Relaxed structures from a DFT study of P on O's site in HfZrO4 (P-1)

They can include metastable forms and reference structures, such as a clean host or a free molecule. Learned potentials proposed many of the starting structures, and made any amorphous part.

A periodic cell (Hf12O47PZr12, charge -1), relaxed in r2SCAN:
72
Lattice="-6.0065 5.1987 -5.2178 -6.0416 -5.2094 -5.2139 -3.3502 0.0228 10.493" pbc="T T T"
O -8.467 -0.796 -6.987
Zr -10.259 0.177 -6.719
Hf -7.374 -2.402 -6.335
Hf -7.352 2.824 -6.292
O -9.09 1.753 -6.052
O -10.917 -1.277 -5.282
O -6.413 -3.839 -5.131
O -11.394 1.279 -5.056
O -6.238 1.309 -5.087
O -8.11 -1.728 -4.392
O -8.097 3.48 -4.393
Hf -9.802 -2.815 -4.103
Hf -9.818 2.417 -4.129
Zr -6.951 -0.163 -3.683
Zr -12.03 -0.224 -3.65
O -8.675 0.894 -3.406
O -10.432 -1.355 -2.68
O -5.369 -1.313 -2.695
O -5.369 3.709 -2.614
O -5.839 1.313 -2.459
O -5.886 -3.786 -2.429
O -10.972 1.366 -2.447
O -2.511 -0.861 -1.783
O -7.65 -0.851 -1.746
O -12.698 -0.845 -1.676
O -7.593 4.351 -1.742
Zr -9.381 0.236 -1.475
Zr -4.244 0.219 -1.505
Zr -14.424 0.26 -1.357
Hf -6.485 -2.375 -1.033
Hf -6.45 2.794 -1.036
O -3.094 1.802 -0.851
O -8.185 -3.454 -0.753
O -8.186 1.763 -0.783
O -9.952 -1.281 -0.063
O -4.899 -1.263 -0.086
O -10.475 1.286 0.143
O -5.359 1.279 0.153
O -7.186 -1.77 0.91
O -7.181 3.439 0.879
O -12.097 -2.054 0.981
Hf -8.93 2.42 1.126
Hf -8.907 -2.872 1.17
P -13.26 0.412 1.232
Zr -0.783 -0.186 1.539
Zr -10.989 -0.268 1.55
Zr -6.023 -0.196 1.564
O -7.783 -4.408 1.835
O -7.782 0.857 1.806
O -2.595 0.878 1.804
O -4.44 -1.355 2.53
O -9.482 -1.408 2.591
O -9.556 3.845 2.561
O -10.102 -3.871 2.763
O -10.057 1.354 2.769
O -4.902 1.374 2.752
O -6.656 -0.709 3.534
Zr -3.312 0.213 3.722
Zr -8.455 0.274 3.762
O -7.479 -3.138 4.196
Hf -5.617 -2.368 4.167
Hf -5.516 2.794 4.207
O -7.306 1.838 4.426
O -4.005 -1.286 5.156
O -9.201 -1.167 5.153
O -9.169 3.912 5.158
O -4.416 1.23 5.349
O -6.335 -1.761 6.092
Hf -8.177 -2.599 6.29
Hf -7.97 2.42 6.379
Zr -5.113 -0.211 6.794
O -6.929 0.793 7.023

A periodic cell (Hf12O47PZr12, charge +1), relaxed in r2SCAN:
72
Lattice="-6.0065 5.1987 -5.2178 -6.0416 -5.2094 -5.2139 -3.3502 0.0228 10.493" pbc="T T T"
O -8.532 -0.756 -7.09
Zr -10.311 0.177 -6.644
Hf -7.412 -2.384 -6.333
Hf -7.4 2.786 -6.304
O -9.134 1.752 -6.067
O -10.925 -1.258 -5.286
O -6.406 -3.843 -5.14
O -6.272 1.265 -5.103
O -11.406 1.281 -5.042
O -8.143 -1.679 -4.437
O -8.135 3.475 -4.398
Hf -9.828 -2.798 -4.094
Hf -4.875 -2.623 -4.098
Hf -9.844 2.424 -4.105
Zr -6.975 -0.155 -3.684
Zr -12.049 -0.214 -3.617
O -8.685 0.908 -3.399
O -10.457 -1.338 -2.67
O -5.396 -1.269 -2.661
O -5.247 3.904 -2.736
O -5.742 -3.788 -2.467
O -5.833 1.412 -2.478
O -10.973 1.385 -2.409
O -12.807 -0.971 -1.776
O -7.671 -0.872 -1.765
O -7.575 4.352 -1.809
O -2.507 -0.832 -1.747
Zr -9.362 0.243 -1.474
Zr -4.249 0.243 -1.482
Zr -14.569 0.124 -1.438
Hf -6.455 2.835 -1.062
Hf -6.48 -2.355 -1.02
O -8.145 1.762 -0.771
O -3.112 1.829 -0.842
O -8.144 -3.491 -0.733
O -9.967 -1.281 -0.058
O -4.908 -1.257 -0.07
O -10.403 1.305 0.174
O -5.369 1.3 0.167
P -13.105 0.461 0.624
O -7.207 3.518 0.816
O -7.215 -1.724 0.867
O -12.207 -1.934 0.991
Hf -8.878 2.421 1.14
Hf -8.913 -2.867 1.157
Zr -0.866 -0.204 1.481
Zr -10.911 -0.252 1.551
Zr -6.022 -0.203 1.571
O -2.592 0.922 1.812
O -7.745 -4.295 1.941
O -7.749 0.887 1.865
O -4.428 -1.332 2.547
O -9.482 -1.423 2.608
O -9.581 3.839 2.554
O -10.128 -3.863 2.767
O -10.055 1.34 2.777
O -4.908 1.366 2.777
O -6.733 -0.881 3.527
Zr -3.307 0.24 3.727
Zr -8.454 0.254 3.793
Hf -5.502 -2.331 4.213
Hf -5.54 2.801 4.213
O -7.274 1.753 4.483
O -7.235 -3.475 4.606
O -3.998 -1.261 5.162
O -9.17 -1.23 5.181
O -9.232 3.847 5.156
O -4.431 1.259 5.366
O -6.336 -1.79 6.171
Hf -8.009 2.4 6.377
Zr -5.163 -0.194 6.801
O -6.941 0.803 7.048

A periodic cell (Hf12O47PZr12, charge +3), relaxed in r2SCAN:
72
Lattice="-6.0065 5.1987 -5.2178 -6.0416 -5.2094 -5.2139 -3.3502 0.0228 10.493" pbc="T T T"
O -11.016 -1.091 -8.239
O -8.461 -0.833 -7.017
Zr -10.214 0.2 -6.55
Hf -7.388 -2.436 -6.313
Hf -7.402 2.837 -6.333
O -9.072 1.729 -6.019
O -10.966 -1.306 -5.331
O -6.39 -3.886 -5.123
O -6.271 1.22 -5.115
O -11.394 1.274 -5.052
O -8.16 -1.719 -4.418
O -8.134 3.472 -4.418
Hf -9.857 -2.818 -4.124
Hf -9.851 2.414 -4.086
Zr -7.016 -0.221 -3.685
Zr -12.074 -0.204 -3.634
O -8.688 0.901 -3.372
O -10.47 -1.355 -2.691
O -5.393 -1.272 -2.731
O -5.564 -3.819 -2.541
O -5.827 1.536 -2.495
O -10.984 1.358 -2.429
O -2.536 -0.834 -1.784
O -7.454 4.337 -1.826
O -12.758 -0.862 -1.704
O -7.664 -0.87 -1.749
Zr -9.404 0.209 -1.471
Zr -4.261 0.241 -1.514
Zr -14.506 0.22 -1.411
Hf -6.447 -2.373 -1.064
Hf -6.561 2.744 -0.935
O -8.135 -3.512 -0.777
O -3.093 1.772 -0.815
O -8.246 1.745 -0.73
O -4.898 -1.276 -0.106
O -10.032 -1.313 -0.03
O -5.397 1.261 0.146
O -10.531 1.258 0.194
O -7.194 -1.761 0.84
O -12.447 -1.489 0.833
O -7.223 3.446 0.907
Hf -8.893 -2.868 1.119
P -13.393 -0.18 1.2
Hf -8.956 2.428 1.17
Zr -0.986 -0.196 1.453
Zr -6.035 -0.23 1.555
Zr -10.838 -0.211 1.668
O -7.793 0.852 1.848
O -2.625 0.896 1.815
O -7.792 -4.367 1.864
O -4.422 -1.346 2.537
O -9.458 -1.398 2.594
O -9.592 3.866 2.551
O -4.904 1.364 2.748
O -10.112 -3.846 2.751
O -10.053 1.364 2.794
O -6.682 -0.809 3.531
Zr -3.323 0.211 3.739
Zr -8.401 0.229 3.785
Hf -5.502 2.81 4.108
Hf -5.58 -2.394 4.195
O -7.374 -3.323 4.406
O -7.239 1.774 4.495
O -9.215 3.848 5.119
O -9.165 -1.261 5.181
O -4.001 -1.266 5.158
O -4.469 1.3 5.346
O -6.301 -1.846 6.179
Hf -8.148 -2.641 6.273
Hf -8.127 2.27 6.297
Zr -5.132 -0.194 6.783
O -6.882 0.9 7.033

A periodic cell (Hf12O47PZr12, atomic moments summing to 0.7 μB), relaxed in r2SCAN:
72
Lattice="-6.0065 5.1987 -5.2178 -6.0416 -5.2094 -5.2139 -3.3502 0.0228 10.493" pbc="T T T"
O -8.477 -0.791 -7.017
Zr -10.26 0.191 -6.69
Hf -7.394 -2.408 -6.338
Hf -7.355 2.814 -6.303
O -9.102 1.759 -6.076
O -10.914 -1.268 -5.299
O -6.428 -3.854 -5.123
O -11.392 1.274 -5.063
O -6.255 1.291 -5.1
O -8.123 -1.725 -4.404
O -8.112 3.468 -4.4
Hf -4.87 -2.636 -4.178
Hf -9.822 -2.812 -4.105
Hf -9.837 2.42 -4.123
Zr -6.97 -0.162 -3.687
Zr -12.033 -0.227 -3.643
O -8.689 0.894 -3.416
O -10.439 -1.353 -2.681
O -5.387 -1.299 -2.694
O -5.302 3.816 -2.689
O -5.826 -3.791 -2.46
O -5.833 1.367 -2.479
O -10.981 1.366 -2.44
O -7.654 -0.854 -1.752
O -2.506 -0.85 -1.767
O -7.59 4.348 -1.773
O -12.726 -0.881 -1.706
Zr -9.373 0.241 -1.481
Zr -4.248 0.219 -1.504
Zr -14.451 0.229 -1.376
Hf -6.449 2.814 -1.057
Hf -6.488 -2.374 -1.037
O -3.108 1.807 -0.856
O -8.175 -3.477 -0.76
O -8.173 1.769 -0.791
O -9.949 -1.293 -0.063
O -4.904 -1.266 -0.09
O -5.369 1.283 0.148
O -10.457 1.279 0.151
O -7.189 -1.772 0.895
O -7.178 3.452 0.853
O -12.15 -2.002 0.994
P -13.188 0.373 1.068
Hf -8.909 2.423 1.122
Hf -8.902 -2.889 1.161
Zr -0.861 -0.197 1.511
Zr -10.9 -0.277 1.561
Zr -6.027 -0.201 1.56
O -7.783 0.852 1.815
O -2.619 0.879 1.8
O -7.773 -4.395 1.852
O -4.441 -1.354 2.529
O -9.462 -1.432 2.607
O -9.556 3.837 2.561
O -10.107 -3.879 2.764
O -10.054 1.345 2.768
O -4.913 1.371 2.758
O -6.666 -0.74 3.543
Zr -3.333 0.211 3.726
Zr -8.445 0.265 3.774
Hf -5.611 -2.376 4.184
Hf -5.524 2.796 4.208
O -7.461 -3.185 4.276
O -7.301 1.817 4.442
O -4.016 -1.285 5.16
O -9.198 -1.191 5.17
O -9.181 3.906 5.165
O -4.43 1.238 5.357
O -6.336 -1.825 6.145
Hf -7.992 2.388 6.374
Zr -5.128 -0.222 6.798
O -6.934 0.775 7.017

A periodic cell (Hf12O47PZr12, charge +2, atomic moments summing to 0.6 μB), relaxed in r2SCAN:
72
Lattice="-6.0065 5.1987 -5.2178 -6.0416 -5.2094 -5.2139 -3.3502 0.0228 10.493" pbc="T T T"
O -8.477 -0.782 -7.067
Zr -10.27 0.149 -6.633
Hf -7.391 -2.404 -6.312
Hf -7.409 2.825 -6.305
O -9.115 1.733 -6.074
O -10.909 -1.267 -5.278
O -6.366 -3.886 -5.118
O -6.283 1.246 -5.093
O -11.405 1.273 -5.064
O -8.134 -1.719 -4.427
O -8.137 3.459 -4.394
Hf -9.832 -2.814 -4.104
Hf -4.804 2.318 -4.101
Hf -9.848 2.412 -4.104
Zr -6.989 -0.206 -3.67
Zr -12.036 -0.198 -3.623
O -8.695 0.884 -3.397
O -10.454 -1.353 -2.662
O -5.378 -1.307 -2.702
O -5.289 3.849 -2.707
O -5.641 -3.833 -2.526
O -5.864 1.369 -2.475
O -10.975 1.365 -2.413
O -7.664 -0.883 -1.752
O -2.518 -0.824 -1.766
O -7.589 4.359 -1.78
O -12.777 -0.913 -1.735
Zr -9.355 0.249 -1.464
Zr -4.255 0.236 -1.49
Zr -14.542 0.197 -1.435
Hf -6.456 -2.381 -1.049
Hf -6.458 2.827 -1.05
O -8.161 -3.481 -0.758
O -8.158 1.776 -0.772
O -3.096 1.808 -0.834
O -4.904 -1.27 -0.092
O -10.029 -1.272 -0.021
O -10.41 1.326 0.186
O -5.369 1.289 0.152
P -13.059 0.004 0.714
O -7.173 3.494 0.842
O -7.2 -1.741 0.853
O -12.472 -1.572 0.93
Hf -8.897 -2.857 1.143
Hf -8.872 2.468 1.136
Zr -0.907 -0.219 1.506
Zr -6.027 -0.21 1.554
Zr -10.777 -0.154 1.655
O -2.607 0.9 1.812
O -7.771 -4.339 1.882
O -7.776 0.875 1.856
O -4.438 -1.346 2.532
O -9.444 -1.406 2.623
O -9.578 3.875 2.552
O -10.124 -3.838 2.762
O -10.017 1.388 2.81
O -4.92 1.376 2.759
O -6.677 -0.798 3.547
Zr -3.332 0.228 3.734
Zr -8.387 0.27 3.818
Hf -5.505 2.804 4.146
Hf -5.559 -2.371 4.209
O -7.345 -3.332 4.451
O -7.253 1.795 4.527
O -9.147 -1.24 5.201
O -4.011 -1.234 5.169
O -9.235 3.862 5.16
O -4.48 1.324 5.374
O -6.31 -1.835 6.197
Hf -8.171 -2.638 6.312
Zr -5.151 -0.183 6.796
O -6.901 0.899 7.051

A periodic cell (Hf12O47PZr12, charge +5), relaxed in r2SCAN:
72
Lattice="-6.0065 5.1987 -5.2178 -6.0416 -5.2094 -5.2139 -3.3502 0.0228 10.493" pbc="T T T"
O -8.544 -0.792 -7.08
Zr -10.37 -0.001 -6.683
O -9.105 1.934 -6.627
Hf -7.477 -2.405 -6.348
Hf -7.168 3.016 -6.17
O -10.979 -1.331 -5.291
O -6.401 -3.918 -5.158
O -6.289 1.302 -5.196
O -11.252 1.257 -5.139
O -8.134 -1.768 -4.442
O -8.111 3.4 -4.415
Hf -5.037 -2.736 -4.228
Hf -9.853 -2.838 -4.121
Hf -9.893 2.461 -4.051
Zr -12.05 -0.237 -3.669
Zr -6.997 -0.174 -3.712
O -8.727 0.859 -3.526
O -10.484 -1.379 -2.725
O -5.396 -1.364 -2.72
O -5.296 3.823 -2.682
O -5.698 -3.919 -2.594
O -5.837 1.339 -2.538
O -10.97 1.368 -2.493
O -7.66 -0.883 -1.801
O -7.65 4.289 -1.791
O -12.728 -0.843 -1.723
O -2.361 -0.677 -1.641
Zr -9.379 0.164 -1.537
Zr -4.247 0.179 -1.516
Zr -14.437 0.256 -1.457
Hf -6.453 -2.384 -1.077
Hf -6.49 2.746 -1.089
O -3.173 1.831 -0.894
O -8.101 -3.548 -0.763
O -8.236 1.748 -0.815
O -9.985 -1.367 -0.134
O -4.87 -1.294 -0.093
O -10.53 1.183 0.105
O -5.423 1.239 0.125
O -7.183 -1.727 0.809
O -7.237 3.48 0.811
O -12.345 -1.793 0.873
Hf -8.907 2.44 1.046
Hf -8.868 -2.844 1.084
Zr -11.038 -0.434 1.426
Zr -6.061 -0.186 1.544
Zr -0.947 -0.224 1.571
O -2.653 0.861 1.815
O -7.691 -4.256 1.917
O -7.908 0.852 1.877
P -12.014 1.769 2.363
O -4.495 -1.356 2.547
O -9.567 -1.344 2.52
O -10.422 1.58 2.616
O -9.455 3.884 2.615
O -10.06 -3.82 2.73
O -4.963 1.325 2.747
O -6.755 -0.91 3.626
Zr -3.365 0.212 3.741
Zr -8.402 0.188 3.777
Hf -5.544 -2.499 4.141
Hf -5.573 2.774 4.123
O -7.314 1.771 4.444
O -7.272 -3.459 4.697
O -9.207 -1.256 5.153
O -4.178 -1.325 5.218
O -9.038 4.017 5.271
O -4.428 1.265 5.354
Hf -8.026 2.341 6.366
O -6.245 -2.143 6.72
Zr -5.052 -0.102 6.882
O -6.906 0.72 6.964

A periodic cell (Hf12O47PZr12, charge +4, atomic moments summing to 0.7 μB), relaxed in r2SCAN:
72
Lattice="-6.0065 5.1987 -5.2178 -6.0416 -5.2094 -5.2139 -3.3502 0.0228 10.493" pbc="T T T"
O -8.582 -0.772 -7.082
Zr -10.423 0.007 -6.677
O -9.089 1.919 -6.74
Hf -7.485 -2.38 -6.354
O -10.979 -1.33 -5.286
O -6.451 -3.946 -5.169
O -11.246 1.259 -5.13
O -6.265 1.312 -5.132
O -8.132 3.344 -4.478
O -8.116 -1.778 -4.422
Hf -5.135 -2.758 -4.219
Hf -9.849 -2.843 -4.108
Hf -9.9 2.461 -4.031
Zr -12.061 -0.243 -3.652
Zr -6.988 -0.157 -3.703
O -8.733 0.857 -3.51
O -10.484 -1.373 -2.714
O -5.392 -1.367 -2.716
O -5.314 3.834 -2.696
O -5.827 -3.932 -2.565
O -5.825 1.34 -2.509
O -10.987 1.373 -2.457
O -7.661 -0.883 -1.798
O -7.666 4.252 -1.815
O -12.743 -0.848 -1.722
O -2.364 -0.704 -1.672
Zr -9.379 0.181 -1.522
Zr -4.228 0.181 -1.506
Zr -14.462 0.25 -1.445
Hf -6.466 -2.379 -1.071
Hf -6.499 2.734 -1.062
O -3.165 1.838 -0.888
O -8.109 -3.55 -0.757
O -8.216 1.721 -0.787
O -9.964 -1.337 -0.119
O -4.861 -1.305 -0.095
O -10.505 1.218 0.13
O -5.392 1.241 0.139
O -7.175 -1.74 0.814
O -7.236 3.482 0.824
O -12.328 -1.729 0.886
Hf -8.87 -2.837 1.097
Hf -8.912 2.402 1.106
Zr -10.97 -0.367 1.486
Zr -0.995 -0.286 1.52
Zr -6.039 -0.198 1.562
O -2.676 0.824 1.792
O -7.775 0.858 1.847
O -7.7 -4.259 1.924
P -12.281 1.773 2.175
O -9.541 -1.364 2.541
O -4.475 -1.363 2.565
O -9.471 3.899 2.58
O -10.062 -3.813 2.74
O -10.061 1.44 2.735
O -4.939 1.338 2.772
O -6.76 -0.91 3.595
Zr -3.362 0.208 3.756
Zr -8.443 0.25 3.761
Hf -5.569 -2.459 4.174
Hf -5.556 2.8 4.154
Hf -10.521 2.943 4.208
O -7.291 1.781 4.462
O -7.311 -3.465 4.711
O -9.226 -1.222 5.135
O -4.138 -1.297 5.198
O -9.065 3.984 5.228
O -4.43 1.292 5.369
Hf -8.007 2.369 6.369
O -6.182 -2.073 6.57
Zr -5.052 -0.097 6.866
O -6.894 0.758 6.987

A periodic cell (Hf12O47PZr12, charge -1), relaxed in r2SCAN:
72
Lattice="-6.0065 5.1987 -5.2178 -6.0416 -5.2094 -5.2139 -3.3502 0.0228 10.493" pbc="T T T"
O -8.524 -0.864 -7.03
Zr -10.278 0.237 -6.734
Hf -7.343 -2.357 -6.336
Hf -7.348 2.812 -6.273
O -9.051 1.725 -5.992
O -10.923 -1.239 -5.302
O -6.293 -3.989 -5.183
O -11.383 1.298 -5.072
O -6.234 1.274 -5.084
O -8.105 -1.707 -4.402
O -8.08 3.424 -4.369
Hf -9.8 -2.777 -4.066
Hf -9.812 2.395 -4.095
Zr -12.047 -0.22 -3.673
Zr -6.923 -0.223 -3.7
O -8.649 0.908 -3.354
P -5.042 -1.449 -2.673
O -10.468 -1.347 -2.682
O -5.3 3.835 -2.709
O -5.925 -4.016 -2.466
O -10.961 1.347 -2.477
O -5.807 1.398 -2.424
O -12.794 -0.911 -1.779
O -7.644 4.302 -1.774
O -7.687 -0.899 -1.733
O -2.388 -0.771 -1.684
Zr -14.546 0.166 -1.542
Zr -9.349 0.221 -1.481
Zr -4.194 0.345 -1.335
Hf -6.454 2.837 -1.052
Hf -6.51 -2.419 -0.963
O -8.248 -3.462 -0.78
O -8.16 1.737 -0.754
O -3.017 1.867 -0.753
O -10.041 -1.297 -0.077
O -4.894 -1.208 0.075
O -10.486 1.271 0.145
O -5.357 1.353 0.207
O -12.355 -1.717 0.841
O -7.198 3.465 0.846
O -7.244 -1.742 0.897
Hf -8.973 -2.829 1.125
Hf -8.924 2.396 1.116
Zr -11.134 -0.23 1.549
Zr -0.891 -0.231 1.532
Zr -6.023 -0.2 1.589
O -7.802 -4.377 1.763
O -12.892 0.811 1.81
O -7.761 0.892 1.841
O -2.644 0.862 1.793
O -9.572 -1.333 2.503
O -9.56 3.85 2.526
O -4.423 -1.361 2.575
O -10.061 -3.809 2.745
O -10.07 1.376 2.779
O -4.926 1.362 2.785
O -6.732 -0.851 3.482
Zr -3.352 0.212 3.749
Zr -8.481 0.241 3.756
Hf -5.535 -2.373 4.14
Hf -5.572 2.817 4.184
O -7.264 -3.495 4.287
O -7.269 1.722 4.494
O -9.157 -1.271 5.056
O -3.964 -1.276 5.145
O -9.1 3.92 5.164
O -4.505 1.261 5.382
O -6.261 -1.79 6.002
Hf -7.994 -3.009 6.147
Hf -8.025 2.399 6.396
Zr -5.196 -0.222 6.801
O -6.774 1.011 7.159

A periodic cell (Hf12O47PZr12, charge +1), relaxed in r2SCAN:
72
Lattice="-6.0065 5.1987 -5.2178 -6.0416 -5.2094 -5.2139 -3.3502 0.0228 10.493" pbc="T T T"
O -8.572 -0.878 -7.046
Zr -10.274 0.359 -6.804
Hf -7.378 -2.351 -6.33
Hf -7.299 2.724 -6.228
O -8.885 1.54 -5.829
O -10.938 -1.18 -5.324
O -6.297 -3.987 -5.248
O -6.219 1.279 -5.073
O -11.364 1.343 -5.044
O -8.127 3.529 -4.455
O -8.117 -1.687 -4.42
Hf -9.826 -2.756 -4.078
Hf -9.788 2.401 -4.071
Zr -12.034 -0.207 -3.673
Zr -6.949 -0.194 -3.697
O -8.566 0.929 -3.325
O -10.431 -1.328 -2.675
O -5.34 3.869 -2.72
O -6.001 -3.794 -2.597
O -10.879 1.33 -2.468
O -5.831 1.367 -2.441
P -4.344 -2.038 -2.246
O -2.892 -1.192 -1.87
O -12.801 -0.919 -1.792
O -7.48 -0.857 -1.785
O -7.643 4.354 -1.802
Zr -14.544 0.17 -1.555
Zr -9.313 0.226 -1.448
Zr -4.34 0.409 -1.359
Hf -6.47 2.903 -1.048
Hf -6.486 -2.393 -0.877
O -3.014 1.752 -0.763
O -8.215 -3.447 -0.744
O -8.162 1.757 -0.742
O -10.007 -1.276 -0.067
O -4.925 -1.103 0.114
O -10.478 1.288 0.152
O -5.393 1.422 0.187
O -7.227 3.508 0.837
O -12.299 -1.791 0.863
O -7.258 -1.729 0.927
Hf -8.982 -2.823 1.146
Hf -8.939 2.418 1.128
Zr -0.898 -0.176 1.51
Zr -11.147 -0.227 1.556
Zr -6.034 -0.155 1.618
O -12.956 0.714 1.674
O -7.818 -4.373 1.776
O -2.657 0.912 1.802
O -7.779 0.913 1.854
O -9.572 -1.358 2.578
O -4.414 -1.354 2.579
O -9.733 3.88 2.579
O -10.15 -3.846 2.728
O -10.068 1.355 2.79
O -4.935 1.386 2.766
O -6.732 -0.845 3.479
Zr -3.339 0.25 3.73
Zr -8.456 0.232 3.764
Hf -5.504 -2.37 4.122
Hf -5.565 2.832 4.172
O -7.233 -3.505 4.259
O -7.274 1.74 4.485
O -9.134 -1.277 5.202
O -3.961 -1.253 5.152
O -9.105 3.91 5.151
O -4.507 1.273 5.349
O -6.303 -1.723 5.925
Hf -8.001 -2.941 6.055
Hf -8.003 2.437 6.384
Zr -5.195 -0.187 6.699
O -6.894 0.886 7.144

A periodic cell (Hf12O47PZr12, charge +3), relaxed in r2SCAN:
72
Lattice="-6.0065 5.1987 -5.2178 -6.0416 -5.2094 -5.2139 -3.3502 0.0228 10.493" pbc="T T T"
O -8.435 -0.809 -6.806
Zr -10.34 0.208 -6.799
O -8.915 1.551 -5.879
O -10.879 -1.259 -5.282
O -6.189 1.328 -5.182
O -6.267 -3.998 -5.137
O -11.355 1.267 -5.103
Zr -7.731 0.01 -4.852
O -8.073 3.432 -4.406
O -8.079 -1.89 -4.347
Hf -9.826 -2.834 -4.06
Hf -9.841 2.432 -4.069
Zr -12.016 -0.24 -3.642
O -8.759 0.849 -3.364
O -10.408 -1.358 -2.653
P -6.349 -0.281 -2.739
O -5.297 3.809 -2.699
O -5.755 -3.622 -2.514
O -5.833 1.285 -2.373
O -10.977 1.364 -2.441
O -2.515 -0.96 -1.802
O -12.723 -0.902 -1.735
O -7.54 4.398 -1.727
O -7.44 -0.729 -1.6
Zr -14.447 0.155 -1.49
Zr -9.415 0.245 -1.439
Zr -4.09 0.228 -1.38
Hf -6.455 2.833 -0.985
Hf -6.484 -2.48 -0.9
O -8.221 -3.416 -0.789
O -8.193 1.78 -0.79
O -3.031 1.785 -0.8
O -9.982 -1.266 -0.055
O -4.854 -1.318 -0.099
O -10.499 1.27 0.165
O -5.331 1.274 0.177
O -12.3 -1.758 0.922
O -7.176 -1.801 0.934
O -7.169 3.439 0.87
Hf -8.907 2.383 1.128
Hf -8.939 -2.837 1.155
Zr -0.923 -0.26 1.514
Zr -11.113 -0.208 1.582
Zr -6.002 -0.208 1.557
O -7.75 -4.365 1.819
O -7.745 0.844 1.812
O -2.645 0.799 1.791
O -12.885 0.856 1.859
O -9.598 -1.403 2.533
O -4.406 -1.35 2.549
O -9.543 3.843 2.536
O -10.061 -3.92 2.754
O -10.037 1.346 2.769
O -4.908 1.351 2.783
O -6.696 -0.868 3.477
Zr -8.388 0.208 3.735
Zr -3.338 0.203 3.749
Hf -10.635 -2.526 4.153
Hf -5.559 -2.381 4.182
Hf -5.502 2.803 4.196
Hf -10.597 2.861 4.155
O -7.282 -3.49 4.465
O -7.217 1.731 4.485
O -9.16 -1.305 5.072
O -4.012 -1.29 5.162
O -9.086 3.918 5.158
O -4.456 1.269 5.384
O -6.381 -1.717 6.07
Hf -8.04 -2.834 6.231
Hf -7.958 2.387 6.339
Zr -5.137 -0.222 6.759
O -6.89 0.848 7.126

A periodic cell (Hf12O47PZr12, atomic moments summing to 0.7 μB), relaxed in r2SCAN:
72
Lattice="-6.0065 5.1987 -5.2178 -6.0416 -5.2094 -5.2139 -3.3502 0.0228 10.493" pbc="T T T"
O -8.501 -0.842 -6.997
Zr -10.264 0.232 -6.727
Hf -7.321 -2.35 -6.321
Hf -7.341 2.808 -6.274
O -9.065 1.748 -6.007
O -10.911 -1.239 -5.295
O -6.288 -4.002 -5.191
O -11.393 1.293 -5.077
O -6.242 1.277 -5.078
O -8.08 -1.718 -4.381
O -8.08 3.431 -4.364
Hf -9.8 -2.761 -4.054
Hf -9.816 2.392 -4.104
Zr -12.048 -0.224 -3.668
Zr -6.949 -0.2 -3.714
O -8.655 0.894 -3.374
P -4.946 -1.443 -2.71
O -10.455 -1.343 -2.669
O -5.309 3.855 -2.704
O -5.885 -3.9 -2.483
O -10.945 1.349 -2.48
O -5.787 1.388 -2.416
O -12.786 -0.912 -1.767
O -7.622 4.338 -1.762
O -7.635 -0.884 -1.74
O -2.359 -0.752 -1.67
Zr -14.548 0.147 -1.552
Zr -9.352 0.219 -1.476
Zr -4.158 0.364 -1.303
Hf -6.45 2.839 -1.049
Hf -6.554 -2.423 -0.939
O -8.25 -3.457 -0.77
O -8.16 1.743 -0.772
O -3.01 1.892 -0.76
O -10.026 -1.298 -0.067
O -4.918 -1.219 0.016
O -10.484 1.263 0.141
O -5.341 1.355 0.215
O -7.189 3.453 0.847
O -12.327 -1.764 0.884
O -7.24 -1.764 0.906
Hf -8.984 -2.837 1.144
Hf -8.92 2.388 1.11
Zr -0.901 -0.229 1.533
Zr -11.118 -0.235 1.561
Zr -6.026 -0.194 1.584
O -7.81 -4.393 1.758
O -12.893 0.772 1.798
O -7.76 0.88 1.833
O -2.643 0.866 1.79
O -4.42 -1.354 2.549
O -9.559 -1.342 2.526
O -9.557 3.84 2.519
O -10.076 -3.814 2.744
O -10.063 1.371 2.779
O -4.925 1.365 2.787
O -6.721 -0.846 3.479
Zr -3.358 0.206 3.744
Zr -8.469 0.243 3.763
Hf -5.532 -2.374 4.128
Hf -5.569 2.812 4.195
O -7.258 -3.505 4.263
O -7.275 1.732 4.497
O -9.127 -1.265 5.091
O -3.967 -1.283 5.138
O -9.095 3.912 5.17
O -4.501 1.252 5.382
O -6.27 -1.797 5.998
Hf -7.972 -3.059 6.115
Hf -8.026 2.402 6.399
Zr -5.179 -0.23 6.791
O -6.845 0.905 7.135
